Relaxed surfaces of ZrRh3 (Pm-3m)

Miller indices refer to the conventional cell with roughly a = 3.9 Å. A slab's termination, or an adsorbate's site, needn't be the most stable one. Unless it was free, the lattice is the bulk crystal's, which may come from another functional.

A (111) slab (12 Rh and 4 Zr atoms), relaxed in r2SCAN:
16
Lattice="5.5572 0 0 2.7786 4.8126 0 0 0 21.8061" pbc="T T F"
Rh 1.386 0.8 7.557
Rh 4.171 0.8 7.557
Rh 2.779 3.212 7.557
Zr 5.557 3.208 7.62
Zr 2.779 1.604 9.713
Rh 5.557 1.611 9.784
Rh 4.174 4.007 9.784
Rh 6.941 4.007 9.784
Rh 4.174 2.41 12.022
Rh 6.941 2.41 12.022
Rh 5.557 4.806 12.022
Zr 0 0 12.093
Rh 1.392 0.804 14.249
Rh 4.165 0.804 14.249
Rh 2.779 3.205 14.249
Zr 5.557 3.208 14.186

A (111) slab with H added as an adsorbate (1 H, 12 Rh and 4 Zr atoms), relaxed in r2SCAN with the first 8 atoms held:
17
Lattice="5.5572 0 0 2.7786 4.8126 0 0 0 21.8061" pbc="T T F"
Rh 1.386 0.8 6.307
Rh 4.171 0.8 6.307
Rh 2.779 3.212 6.307
Zr 5.557 3.208 6.37
Zr 2.779 1.604 8.463
Rh 5.557 1.611 8.534
Rh 4.174 4.007 8.534
Rh 6.941 4.007 8.534
Rh 4.173 2.409 10.762
Rh 6.939 2.409 10.763
Rh 5.556 4.805 10.763
Zr 0 0 10.854
Zr 5.555 3.207 12.944
Rh 1.409 0.814 13.016
Rh 4.145 0.813 13.014
Rh 2.777 3.183 13.014
H 8.334 4.812 13.881

A (111) slab with H added as an adsorbate (1 H, 12 Rh and 4 Zr atoms), relaxed in r2SCAN with the first 8 atoms held:
17
Lattice="5.5572 0 0 2.7786 4.8126 0 0 0 21.8061" pbc="T T F"
Rh 1.386 0.8 6.307
Rh 4.171 0.8 6.307
Rh 2.779 3.212 6.307
Zr 5.557 3.208 6.37
Zr 2.779 1.604 8.463
Rh 5.557 1.611 8.534
Rh 4.174 4.007 8.534
Rh 6.941 4.007 8.534
Rh 1.391 2.405 10.752
Rh 4.181 2.399 10.769
Rh 5.57 4.805 10.769
Zr 2.796 4.802 10.864
Zr 5.59 3.189 12.933
Rh 1.413 0.805 13.015
Rh 4.173 0.799 12.997
Rh 2.788 3.186 13.016
H 3.847 4.194 14.07

A (111) slab with CO added as an adsorbate (1 C, 1 O, 12 Rh and 4 Zr atoms), relaxed in r2SCAN with the first 8 atoms held:
18
Lattice="5.5572 0 0 2.7786 4.8126 0 0 0 21.8061" pbc="T T F"
Rh 1.386 0.8 6.307
Rh 4.171 0.8 6.307
Rh 2.779 3.212 6.307
Zr 5.557 3.208 6.37
Zr 2.779 1.604 8.463
Rh 5.557 1.611 8.534
Rh 4.174 4.007 8.534
Rh 6.941 4.007 8.534
Rh 4.17 2.407 10.762
Rh 6.935 2.407 10.763
Rh 5.553 4.801 10.763
Zr 8.334 4.811 10.853
Zr 5.55 3.203 12.938
Rh 1.4 0.807 13.057
Rh 4.148 0.805 13.054
Rh 2.772 3.188 13.053
C 2.778 4.81 14.357
O 8.325 4.804 15.545

A (111) slab (12 Rh and 4 Zr atoms), relaxed in RPBE:
16
Lattice="5.6293 0 0 2.8147 4.8752 0 0 0 21.8945" pbc="T T F"
Rh 1.404 0.811 7.554
Rh 4.225 0.811 7.554
Rh 2.815 3.254 7.554
Zr 5.629 3.25 7.637
Zr 2.815 1.625 9.731
Rh 5.629 1.631 9.815
Rh 4.227 4.06 9.815
Rh 7.032 4.06 9.815
Rh 4.227 2.441 12.08
Rh 7.032 2.441 12.08
Rh 5.629 4.869 12.08
Zr 0 0 12.163
Rh 1.411 0.814 14.341
Rh 4.219 0.814 14.341
Rh 2.815 3.246 14.341
Zr 5.629 3.25 14.257

A (111) slab with H added as an adsorbate (1 H, 36 Rh and 12 Zr atoms), relaxed in RPBE with the first 24 atoms held:
49
Lattice="8.444 4.8752 0 0 9.7503 0 0 0 21.8945" pbc="T T F"
Rh 1.404 0.811 6.304
Rh 2.815 3.254 6.304
Rh 1.411 5.686 6.304
Rh 4.219 5.686 6.304
Rh 7.04 5.686 6.304
Rh 0 8.129 6.304
Rh 5.629 8.129 6.304
Rh 4.225 10.561 6.304
Rh 7.033 10.561 6.304
Zr 0 3.25 6.387
Zr 5.629 3.25 6.387
Zr 2.815 8.125 6.387
Zr 2.815 1.625 8.481
Zr 0 6.5 8.481
Zr 5.629 6.5 8.481
Rh 0 1.631 8.565
Rh 1.402 4.06 8.565
Rh 4.227 4.06 8.565
Rh 7.032 4.06 8.565
Rh 2.815 6.506 8.565
Rh 1.412 8.935 8.565
Rh 4.217 8.935 8.565
Rh 7.042 8.935 8.565
Rh 5.629 11.381 8.565
Rh 1.398 2.444 10.825
Rh 4.223 2.438 10.824
Rh 0 4.874 10.824
Rh 5.628 4.864 10.825
Rh 1.417 7.318 10.825
Rh 4.221 7.313 10.824
Rh 7.046 7.319 10.825
Rh 2.816 9.739 10.825
Rh 7.027 12.193 10.825
Zr 0 0 10.924
Zr 2.815 4.875 10.904
Zr 5.629 9.75 10.904
Zr 0 3.25 13.008
Zr 5.629 3.25 13.008
Zr 2.815 8.125 13.008
Rh 1.429 0.825 13.126
Rh 2.813 3.247 13.075
Rh 1.406 5.69 13.075
Rh 4.225 5.688 13.075
Rh 7.015 5.7 13.126
Rh 0 8.1 13.126
Rh 5.631 8.122 13.075
Rh 4.219 10.563 13.075
Rh 7.039 10.565 13.075
H 0 0 13.993

A (111) slab with H added as an adsorbate (1 H, 36 Rh and 12 Zr atoms), relaxed in RPBE with the first 24 atoms held:
49
Lattice="8.444 4.8752 0 0 9.7503 0 0 0 21.8945" pbc="T T F"
Rh 1.404 0.811 6.304
Rh 2.815 3.254 6.304
Rh 1.411 5.686 6.304
Rh 4.219 5.686 6.304
Rh 7.04 5.686 6.304
Rh 0 8.129 6.304
Rh 5.629 8.129 6.304
Rh 4.225 10.561 6.304
Rh 7.033 10.561 6.304
Zr 0 3.25 6.387
Zr 5.629 3.25 6.387
Zr 2.815 8.125 6.387
Zr 2.815 1.625 8.481
Zr 0 6.5 8.481
Zr 5.629 6.5 8.481
Rh 0 1.631 8.565
Rh 1.402 4.06 8.565
Rh 4.227 4.06 8.565
Rh 7.032 4.06 8.565
Rh 2.815 6.506 8.565
Rh 1.412 8.935 8.565
Rh 4.217 8.935 8.565
Rh 7.042 8.935 8.565
Rh 5.629 11.381 8.565
Rh 1.4 2.446 10.832
Rh 4.226 2.443 10.825
Rh 0 4.877 10.82
Rh 5.628 4.867 10.825
Rh 1.413 7.321 10.828
Rh 4.218 7.318 10.825
Rh 7.044 7.321 10.832
Rh 2.816 9.742 10.825
Rh 7.031 12.196 10.828
Zr 0 0.007 10.933
Zr 2.818 4.879 10.905
Zr 5.626 9.754 10.905
Zr 0 3.264 13.014
Zr 5.636 3.259 13.01
Zr 2.808 8.134 13.01
Rh 1.415 0.828 13.122
Rh 2.83 3.258 13.082
Rh 1.408 5.69 13.081
Rh 4.232 5.692 13.074
Rh 7.029 5.703 13.122
Rh 0 8.113 13.093
Rh 5.614 8.134 13.082
Rh 4.212 10.567 13.074
Rh 7.036 10.565 13.081
H 0 1.225 14.184

A (111) slab with CO added as an adsorbate (1 C, 1 O, 36 Rh and 12 Zr atoms), relaxed in RPBE with the first 24 atoms held:
50
Lattice="8.444 4.8752 0 0 9.7503 0 0 0 21.8945" pbc="T T F"
Rh 1.404 0.811 6.304
Rh 2.815 3.254 6.304
Rh 1.411 5.686 6.304
Rh 4.219 5.686 6.304
Rh 7.04 5.686 6.304
Rh 0 8.129 6.304
Rh 5.629 8.129 6.304
Rh 4.225 10.561 6.304
Rh 7.033 10.561 6.304
Zr 0 3.25 6.387
Zr 5.629 3.25 6.387
Zr 2.815 8.125 6.387
Zr 2.815 1.625 8.481
Zr 0 6.5 8.481
Zr 5.629 6.5 8.481
Rh 0 1.631 8.565
Rh 1.402 4.06 8.565
Rh 4.227 4.06 8.565
Rh 7.032 4.06 8.565
Rh 2.815 6.506 8.565
Rh 1.412 8.935 8.565
Rh 4.217 8.935 8.565
Rh 7.042 8.935 8.565
Rh 5.629 11.381 8.565
Rh 1.392 2.445 10.829
Rh 4.216 2.434 10.824
Rh 0 4.882 10.824
Rh 5.63 4.859 10.829
Rh 1.421 7.322 10.829
Rh 4.228 7.309 10.824
Rh 7.051 7.32 10.83
Rh 2.814 9.734 10.829
Rh 7.023 12.197 10.829
Zr 0 0 10.923
Zr 2.815 4.875 10.904
Zr 5.629 9.75 10.904
Zr 5.597 3.232 13.012
Zr 0 3.288 13.012
Zr 2.847 8.107 13.012
Rh 2.799 3.244 13.077
Rh 1.41 5.705 13.077
Rh 4.235 5.677 13.077
Rh 5.645 8.119 13.077
Rh 4.208 10.552 13.076
Rh 7.034 10.58 13.076
Rh 1.417 0.818 13.166
Rh 7.028 5.693 13.166
Rh 0 8.115 13.166
C 0.001 9.75 14.475
O 0.001 0 15.682

A (111) slab with CO added as an adsorbate (1 C, 1 O, 36 Rh and 12 Zr atoms), relaxed in RPBE with the first 24 atoms held:
50
Lattice="8.444 4.8752 0 0 9.7503 0 0 0 21.8945" pbc="T T F"
Rh 1.404 0.811 6.304
Rh 2.815 3.254 6.304
Rh 1.411 5.686 6.304
Rh 4.219 5.686 6.304
Rh 7.04 5.686 6.304
Rh 0 8.129 6.304
Rh 5.629 8.129 6.304
Rh 4.225 10.561 6.304
Rh 7.033 10.561 6.304
Zr 0 3.25 6.387
Zr 5.629 3.25 6.387
Zr 2.815 8.125 6.387
Zr 2.815 1.625 8.481
Zr 0 6.5 8.481
Zr 5.629 6.5 8.481
Rh 0 1.631 8.565
Rh 1.402 4.06 8.565
Rh 4.227 4.06 8.565
Rh 7.032 4.06 8.565
Rh 2.815 6.506 8.565
Rh 1.412 8.935 8.565
Rh 4.217 8.935 8.565
Rh 7.042 8.935 8.565
Rh 5.629 11.381 8.565
Rh 1.399 2.422 10.849
Rh 4.217 2.435 10.823
Rh 0.004 4.865 10.827
Rh 5.63 4.867 10.824
Rh 1.416 7.321 10.833
Rh 4.215 7.321 10.827
Rh 7.048 7.316 10.833
Rh 2.797 9.751 10.85
Rh 7.03 12.193 10.824
Zr 2.811 4.869 10.904
Zr 8.436 4.87 10.911
Zr 5.622 9.751 10.904
Zr 0.005 3.256 13.011
Zr 5.63 3.251 13.01
Zr 2.823 8.127 13.012
Rh 2.839 3.268 13.093
Rh 1.412 5.697 13.084
Rh 4.223 5.697 13.074
Rh 7.013 5.671 13.079
Rh 5.639 8.125 13.083
Rh 4.249 10.575 13.093
Rh 7.045 10.559 13.074
Rh 8.417 12.989 13.079
Rh 1.451 0.838 13.269
C 1.097 10.381 15.078
O 0.896 10.26 16.223
